Relaxed structures from a DFT study of a free-standing (110) film of 3 cation layers cut from polar orthorhombic (Pca21) ZrO2; polar axis c, bare

They can include metastable forms, forms that only their symmetry keeps from distorting, and reference structures, such as a clean host or a free molecule. Many lattices were held, and may come from another functional. Learned potentials proposed many of the starting structures, and made any amorphous part.

A film (12 O and 6 Zr atoms), relaxed in r2SCAN+rVV10:
18
Lattice="5.0847 0 0 0 7.3097 0 0 0 18.9" pbc="T T F"
O 2.996 0.69 6.993
O 0.182 5.082 7.131
O 2.622 5.297 7.488
O 0.543 1.69 7.597
Zr 1.371 3.579 7.64
Zr 1.445 6.96 7.557
O 3.153 3.153 8.557
Zr 3.912 1.311 8.753
Zr 3.968 5.143 8.98
O 0.026 6.819 9.105
O 2.429 7.255 9.423
O 0.654 3.977 9.48
O 4.511 1.393 10.677
O 3.301 4.689 10.812
Zr 1.066 0.409 11.024
Zr 1.552 4.08 11.309
O 1.742 2.152 11.817
O 0.938 5.921 11.907

A film (12 O and 6 Zr atoms), relaxed in r2SCAN+rVV10:
18
Lattice="5.0847 0 0 0 7.3097 0 0 0 19.3" pbc="T T F"
O 1.998 1.693 7.007
O 4.68 4.505 7.435
Zr 1.063 3.289 7.934
O 2.098 5.499 7.866
Zr 1.379 0.147 8.032
O 5.006 1.585 8.38
Zr 3.692 5.121 9.078
O 2.571 3.257 9.398
O 2.549 0.343 9.645
O 0.056 6.579 9.656
O 0.035 3.664 9.903
Zr 3.998 1.799 10.224
O 2.684 5.337 10.922
Zr 1.226 6.776 11.269
O 0.507 1.422 11.436
Zr 1.542 3.634 11.368
O 3.01 2.417 11.866
O 0.605 5.23 12.293
